Relaxed structures from a DFT study of these cases:
- H2 adsorbed on bare NiSi(010), in the setting Pnma, whose b is the shortest axis
- the reaction H2 → H* + H* on bare NiSi(010), in the setting Pnma, whose b is the shortest axis

They can include metastable forms and reference structures, such as a clean host or a free molecule. Learned potentials proposed many of the starting structures, and made any amorphous part.

A slab (H2Ni40Si40), relaxed in r2SCAN+rVV10 with the first 32 atoms held:
82
Lattice="10.1792 0 0 0 11.0949 0 0 0 22.5" pbc="T T F"
Si 4.181 0.468 6
Si 9.271 0.468 6
Si 1.636 2.305 6
Si 6.726 2.305 6
Ni 5.048 3.819 6
Ni 10.138 3.819 6
Ni 2.504 4.502 6
Ni 7.593 4.502 6
Si 4.181 6.016 6
Si 9.271 6.016 6
Si 1.636 7.853 6
Si 6.726 7.853 6
Ni 5.048 9.367 6
Ni 10.138 9.367 6
Ni 2.504 10.049 6
Ni 7.593 10.049 6
Ni 2.586 1.046 7.674
Ni 7.676 1.046 7.674
Ni 0.041 1.728 7.674
Ni 5.131 1.728 7.674
Si 3.453 3.242 7.674
Si 8.543 3.242 7.674
Si 0.908 5.079 7.674
Si 5.998 5.079 7.674
Ni 2.586 6.593 7.674
Ni 7.676 6.593 7.674
Ni 0.041 7.276 7.674
Ni 5.131 7.276 7.674
Si 3.453 8.79 7.674
Si 8.543 8.79 7.674
Si 0.908 10.626 7.674
Si 5.998 10.626 7.674
Si 4.186 5.844 9.186
Si 9.269 5.844 9.188
Si 1.634 8.031 9.188
Si 6.714 8.026 9.193
Ni 2.471 4.405 9.339
Si 4.159 0.576 9.42
Si 9.265 0.574 9.426
Si 1.62 2.207 9.417
Si 6.712 2.204 9.421
Ni 5.03 3.72 9.368
Ni 10.116 3.719 9.364
Ni 7.561 4.401 9.358
Ni 5.003 9.478 9.385
Ni 10.113 9.475 9.378
Ni 2.482 10.148 9.362
Ni 7.58 10.15 9.36
Ni 2.579 6.602 10.592
Ni 7.67 6.608 10.616
Ni 0.037 7.254 10.616
Ni 5.106 7.268 10.622
Si 0.885 5.146 10.902
Si 5.964 5.166 10.903
Si 8.509 8.703 10.902
Si 3.365 8.719 10.962
Ni 2.547 1.125 11.243
Ni 7.639 1.109 11.247
Ni 5.083 1.681 11.247
Si 3.482 3.34 11.16
Si 8.589 3.319 11.17
Si 1.029 10.516 11.209
Si 6.073 10.553 11.16
Ni 0.012 1.669 11.254
Ni 7.552 4.945 12.509
Ni 2.464 4.968 12.527
Si 1.679 7.366 12.54
Ni 5.021 8.937 12.486
Ni 10.103 8.919 12.496
Si 4.124 11.064 12.52
Si 1.591 2.783 12.632
Si 6.677 2.773 12.616
Ni 4.973 4.195 12.6
Ni 10.065 4.203 12.611
Si 4.281 6.418 12.58
Si 9.344 6.421 12.576
Si 6.804 7.439 12.575
Ni 7.525 9.659 12.617
Si 9.224 11.085 12.562
Ni 2.439 9.59 12.83
H 1.686 9.848 14.314
H 2.452 10.098 14.442

A slab (H2Ni40Si40), relaxed in r2SCAN+rVV10 with the first 32 atoms held:
82
Lattice="10.1792 0 0 0 11.0949 0 0 0 22.5" pbc="T T F"
Si 4.181 0.468 6
Si 9.271 0.468 6
Si 1.636 2.305 6
Si 6.726 2.305 6
Ni 5.048 3.819 6
Ni 10.138 3.819 6
Ni 2.504 4.502 6
Ni 7.593 4.502 6
Si 4.181 6.016 6
Si 9.271 6.016 6
Si 1.636 7.853 6
Si 6.726 7.853 6
Ni 5.048 9.367 6
Ni 10.138 9.367 6
Ni 2.504 10.049 6
Ni 7.593 10.049 6
Ni 2.586 1.046 7.674
Ni 7.676 1.046 7.674
Ni 0.041 1.728 7.674
Ni 5.131 1.728 7.674
Si 3.453 3.242 7.674
Si 8.543 3.242 7.674
Si 0.908 5.079 7.674
Si 5.998 5.079 7.674
Ni 2.586 6.593 7.674
Ni 7.676 6.593 7.674
Ni 0.041 7.276 7.674
Ni 5.131 7.276 7.674
Si 3.453 8.79 7.674
Si 8.543 8.79 7.674
Si 0.908 10.626 7.674
Si 5.998 10.626 7.674
Si 4.179 5.838 9.188
Si 9.259 5.842 9.193
Si 1.634 8.025 9.188
Si 6.731 8.025 9.185
Ni 5.016 9.464 9.339
Si 4.166 0.567 9.416
Si 9.257 0.57 9.421
Si 1.63 2.2 9.425
Si 6.703 2.197 9.419
Ni 5.027 3.721 9.362
Ni 10.124 3.719 9.361
Ni 2.479 4.394 9.379
Ni 7.548 4.39 9.386
Ni 10.106 9.468 9.359
Ni 2.481 10.15 9.364
Ni 7.575 10.149 9.369
Ni 2.582 6.615 10.615
Ni 7.65 6.601 10.62
Ni 0.036 7.26 10.616
Ni 5.124 7.267 10.591
Si 0.875 5.165 10.902
Si 3.429 8.723 10.902
Si 8.509 8.701 10.903
Si 5.909 5.15 10.963
Ni 7.627 1.094 11.246
Ni 5.092 1.647 11.242
Ni 0.004 1.665 11.245
Si 8.618 3.316 11.161
Si 3.576 3.353 11.209
Si 6.027 10.529 11.161
Si 0.956 10.55 11.171
Ni 2.557 1.106 11.253
Si 6.666 2.807 12.519
Ni 7.566 4.933 12.486
Ni 2.471 4.951 12.495
Si 4.223 6.506 12.54
Ni 5.01 8.9 12.525
Ni 10.097 8.924 12.508
Si 9.221 0.001 12.614
Si 1.59 2.785 12.56
Ni 10.07 4.211 12.617
Si 9.351 6.429 12.576
Si 1.71 7.448 12.576
Si 6.826 7.448 12.582
Ni 2.431 9.665 12.612
Ni 7.518 9.672 12.6
Si 4.136 11.087 12.632
Ni 4.985 4.283 12.835
H 4.229 4.012 14.312
H 5.004 3.789 14.448

A slab (H2Ni40Si40), relaxed in r2SCAN+rVV10 with the first 32 atoms held:
82
Lattice="10.1792 0 0 0 11.0949 0 0 0 22.5" pbc="T T F"
Si 4.181 0.468 6
Si 9.271 0.468 6
Si 1.636 2.305 6
Si 6.726 2.305 6
Ni 5.048 3.819 6
Ni 10.138 3.819 6
Ni 2.504 4.502 6
Ni 7.593 4.502 6
Si 4.181 6.016 6
Si 9.271 6.016 6
Si 1.636 7.853 6
Si 6.726 7.853 6
Ni 5.048 9.367 6
Ni 10.138 9.367 6
Ni 2.504 10.049 6
Ni 7.593 10.049 6
Ni 2.586 1.046 7.674
Ni 7.676 1.046 7.674
Ni 0.041 1.728 7.674
Ni 5.131 1.728 7.674
Si 3.453 3.242 7.674
Si 8.543 3.242 7.674
Si 0.908 5.079 7.674
Si 5.998 5.079 7.674
Ni 2.586 6.593 7.674
Ni 7.676 6.593 7.674
Ni 0.041 7.276 7.674
Ni 5.131 7.276 7.674
Si 3.453 8.79 7.674
Si 8.543 8.79 7.674
Si 0.908 10.626 7.674
Si 5.998 10.626 7.674
Si 4.18 5.851 9.195
Si 9.27 5.852 9.196
Si 1.635 8.016 9.196
Si 6.725 8.018 9.196
Si 4.165 0.572 9.426
Si 9.253 0.571 9.425
Si 1.618 2.204 9.423
Si 6.708 2.202 9.425
Ni 5.028 3.723 9.368
Ni 10.118 3.724 9.366
Ni 2.472 4.404 9.353
Ni 7.562 4.404 9.353
Ni 5.017 9.466 9.356
Ni 10.106 9.465 9.355
Ni 2.484 10.146 9.366
Ni 7.573 10.145 9.368
Ni 2.582 6.605 10.632
Ni 7.671 6.605 10.631
Ni 0.036 7.263 10.633
Ni 5.126 7.262 10.63
Si 0.879 5.158 10.908
Si 5.967 5.158 10.909
Si 3.422 8.71 10.907
Si 8.511 8.71 10.91
Si 3.484 3.32 11.162
Si 8.576 3.32 11.161
Si 0.942 10.55 11.159
Si 6.033 10.55 11.165
Ni 2.536 1.104 11.25
Ni 7.628 1.103 11.254
Ni 5.082 1.672 11.258
Ni 10.173 1.673 11.252
Ni 2.461 4.941 12.52
Ni 7.551 4.941 12.517
Ni 5.006 8.928 12.515
Ni 10.096 8.931 12.516
Si 4.119 0.002 12.608
Si 9.217 0.002 12.609
Si 1.581 2.771 12.62
Si 6.671 2.774 12.613
Ni 4.966 4.195 12.606
Ni 10.057 4.194 12.605
Si 4.261 6.42 12.584
Si 9.352 6.418 12.585
Si 1.714 7.448 12.585
Si 6.805 7.447 12.584
Ni 2.42 9.672 12.604
Ni 7.512 9.672 12.611
H 6.325 10.89 15.083
H 6.629 0.075 15.704

A slab (H2Ni40Si40), relaxed in r2SCAN+rVV10 with the first 32 atoms held:
82
Lattice="10.1792 0 0 0 11.0949 0 0 0 22.5" pbc="T T F"
Si 4.181 0.468 6
Si 9.271 0.468 6
Si 1.636 2.305 6
Si 6.726 2.305 6
Ni 5.048 3.819 6
Ni 10.138 3.819 6
Ni 2.504 4.502 6
Ni 7.593 4.502 6
Si 4.181 6.016 6
Si 9.271 6.016 6
Si 1.636 7.853 6
Si 6.726 7.853 6
Ni 5.048 9.367 6
Ni 10.138 9.367 6
Ni 2.504 10.049 6
Ni 7.593 10.049 6
Ni 2.586 1.046 7.674
Ni 7.676 1.046 7.674
Ni 0.041 1.728 7.674
Ni 5.131 1.728 7.674
Si 3.453 3.242 7.674
Si 8.543 3.242 7.674
Si 0.908 5.079 7.674
Si 5.998 5.079 7.674
Ni 2.586 6.593 7.674
Ni 7.676 6.593 7.674
Ni 0.041 7.276 7.674
Ni 5.131 7.276 7.674
Si 3.453 8.79 7.674
Si 8.543 8.79 7.674
Si 0.908 10.626 7.674
Si 5.998 10.626 7.674
Si 4.157 5.867 9.203
Si 9.284 5.865 9.212
Si 1.652 7.969 9.235
Si 6.735 8.016 9.195
Ni 2.466 4.419 9.343
Ni 7.565 4.42 9.338
Ni 10.12 9.443 9.35
Ni 5.016 9.467 9.344
Si 9.251 0.546 9.401
Si 4.155 0.568 9.424
Si 1.625 2.222 9.422
Si 6.698 2.218 9.417
Ni 5.017 3.738 9.382
Ni 10.121 3.735 9.386
Ni 2.485 10.123 9.355
Ni 7.569 10.142 9.376
Ni 5.133 7.281 10.607
Ni 2.605 6.588 10.749
Ni 7.68 6.609 10.65
Ni 0.049 7.252 10.679
Si 5.978 5.17 10.9
Si 3.431 8.733 10.927
Si 8.526 8.709 10.909
Si 0.937 5.134 10.961
Si 8.541 3.317 11.141
Ni 2.533 1.095 11.227
Ni 7.614 1.105 11.237
Ni 5.066 1.692 11.248
Ni 10.147 1.673 11.199
Si 3.429 3.35 11.195
Si 0.942 10.549 11.15
Si 6.005 10.566 11.152
Ni 7.538 4.921 12.53
Ni 5.015 8.943 12.526
Ni 10.085 8.967 12.53
Si 4.127 0.034 12.639
Si 9.208 0.03 12.596
Si 1.529 2.682 12.617
Si 6.658 2.753 12.629
Ni 10.05 4.147 12.58
Ni 4.966 4.189 12.574
Si 4.33 6.438 12.555
Si 9.334 6.382 12.595
Si 1.695 7.515 12.615
Si 6.823 7.477 12.595
Ni 2.424 9.712 12.618
Ni 7.507 9.703 12.58
Ni 2.46 5.022 12.779
H 2.841 4.847 14.414
H 2.075 5.133 14.415

A slab (H2Ni40Si40), relaxed in r2SCAN+rVV10 with the first 32 atoms held:
82
Lattice="10.1792 0 0 0 11.0949 0 0 0 22.5" pbc="T T F"
Si 4.181 0.468 6
Si 9.271 0.468 6
Si 1.636 2.305 6
Si 6.726 2.305 6
Ni 5.048 3.819 6
Ni 10.138 3.819 6
Ni 2.504 4.502 6
Ni 7.593 4.502 6
Si 4.181 6.016 6
Si 9.271 6.016 6
Si 1.636 7.853 6
Si 6.726 7.853 6
Ni 5.048 9.367 6
Ni 10.138 9.367 6
Ni 2.504 10.049 6
Ni 7.593 10.049 6
Ni 2.586 1.046 7.674
Ni 7.676 1.046 7.674
Ni 0.041 1.728 7.674
Ni 5.131 1.728 7.674
Si 3.453 3.242 7.674
Si 8.543 3.242 7.674
Si 0.908 5.079 7.674
Si 5.998 5.079 7.674
Ni 2.586 6.593 7.674
Ni 7.676 6.593 7.674
Ni 0.041 7.276 7.674
Ni 5.131 7.276 7.674
Si 3.453 8.79 7.674
Si 8.543 8.79 7.674
Si 0.908 10.626 7.674
Si 5.998 10.626 7.674
Si 4.18 5.85 9.195
Si 9.269 5.852 9.196
Si 1.634 8.018 9.195
Si 6.726 8.015 9.196
Si 4.164 0.57 9.424
Si 9.252 0.573 9.423
Si 1.62 2.204 9.424
Si 6.709 2.201 9.426
Ni 5.03 3.722 9.368
Ni 10.117 3.723 9.369
Ni 2.472 4.403 9.354
Ni 7.562 4.404 9.353
Ni 5.018 9.464 9.353
Ni 10.106 9.466 9.357
Ni 2.484 10.146 9.37
Ni 7.575 10.146 9.366
Ni 2.581 6.604 10.627
Ni 7.673 6.606 10.635
Ni 0.034 7.264 10.632
Ni 5.126 7.26 10.63
Si 0.876 5.158 10.907
Si 5.969 5.158 10.909
Si 3.423 8.708 10.905
Si 8.51 8.714 10.911
Si 3.49 3.321 11.163
Si 8.571 3.319 11.16
Si 6.035 10.547 11.16
Si 0.941 10.554 11.164
Ni 2.54 1.104 11.251
Ni 7.627 1.102 11.255
Ni 5.084 1.673 11.253
Ni 10.171 1.674 11.252
Ni 2.463 4.941 12.513
Ni 7.553 4.94 12.52
Ni 5.008 8.921 12.514
Ni 10.097 8.933 12.515
Si 9.213 0.001 12.614
Si 1.577 2.778 12.602
Si 6.668 2.772 12.62
Ni 4.968 4.2 12.606
Ni 10.052 4.197 12.604
Si 4.261 6.425 12.587
Si 9.353 6.42 12.588
Si 6.812 7.447 12.592
Si 1.717 7.453 12.58
Ni 2.423 9.674 12.602
Ni 7.509 9.672 12.61
Si 4.13 11.091 12.607
H 3.17 1.901 15.575
H 2.748 1.318 15.76

A slab (H2Ni40Si40), relaxed in r2SCAN+rVV10 with the first 32 atoms held:
82
Lattice="10.1792 0 0 0 11.0949 0 0 0 22.5" pbc="T T F"
Si 4.181 0.468 6
Si 9.271 0.468 6
Si 1.636 2.305 6
Si 6.726 2.305 6
Ni 5.048 3.819 6
Ni 10.138 3.819 6
Ni 2.504 4.502 6
Ni 7.593 4.502 6
Si 4.181 6.016 6
Si 9.271 6.016 6
Si 1.636 7.853 6
Si 6.726 7.853 6
Ni 5.048 9.367 6
Ni 10.138 9.367 6
Ni 2.504 10.049 6
Ni 7.593 10.049 6
Ni 2.586 1.046 7.674
Ni 7.676 1.046 7.674
Ni 0.041 1.728 7.674
Ni 5.131 1.728 7.674
Si 3.453 3.242 7.674
Si 8.543 3.242 7.674
Si 0.908 5.079 7.674
Si 5.998 5.079 7.674
Ni 2.586 6.593 7.674
Ni 7.676 6.593 7.674
Ni 0.041 7.276 7.674
Ni 5.131 7.276 7.674
Si 3.453 8.79 7.674
Si 8.543 8.79 7.674
Si 0.908 10.626 7.674
Si 5.998 10.626 7.674
Si 4.172 5.852 9.195
Si 9.266 5.852 9.208
Si 1.638 7.994 9.214
Si 6.735 8.017 9.182
Ni 5.014 9.44 9.315
Si 4.159 0.531 9.382
Si 9.245 0.572 9.426
Si 1.628 2.214 9.424
Si 6.717 2.2 9.412
Ni 5.032 3.731 9.352
Ni 10.124 3.731 9.394
Ni 2.482 4.405 9.388
Ni 7.55 4.396 9.385
Ni 10.111 9.464 9.362
Ni 2.47 10.135 9.361
Ni 7.576 10.144 9.364
Ni 7.655 6.613 10.625
Ni 5.129 7.275 10.595
Ni 2.594 6.606 10.697
Ni 0.039 7.263 10.657
Si 0.897 5.165 10.946
Si 3.434 8.737 10.906
Si 8.509 8.71 10.91
Si 5.913 5.157 10.961
Ni 5.102 1.615 11.149
Si 6.015 10.521 11.13
Ni 2.555 1.112 11.243
Ni 10.138 1.689 11.244
Si 3.644 3.345 11.205
Si 8.518 3.314 11.199
Si 0.934 10.579 11.166
Ni 7.588 1.115 11.293
Si 1.579 2.766 12.504
Ni 7.522 4.968 12.504
Ni 5.009 8.928 12.528
Ni 10.084 8.975 12.517
Si 4.156 0.039 12.616
Si 9.191 0.035 12.623
Si 6.465 2.84 12.568
Ni 10.046 4.159 12.591
Ni 2.555 4.886 12.569
Si 9.355 6.388 12.585
Si 4.211 6.605 12.566
Si 1.705 7.537 12.598
Si 6.824 7.464 12.585
Ni 2.438 9.733 12.593
Ni 7.503 9.692 12.592
Ni 4.958 4.439 12.948
H 3.563 4.395 13.751
H 5.66 3.24 13.941
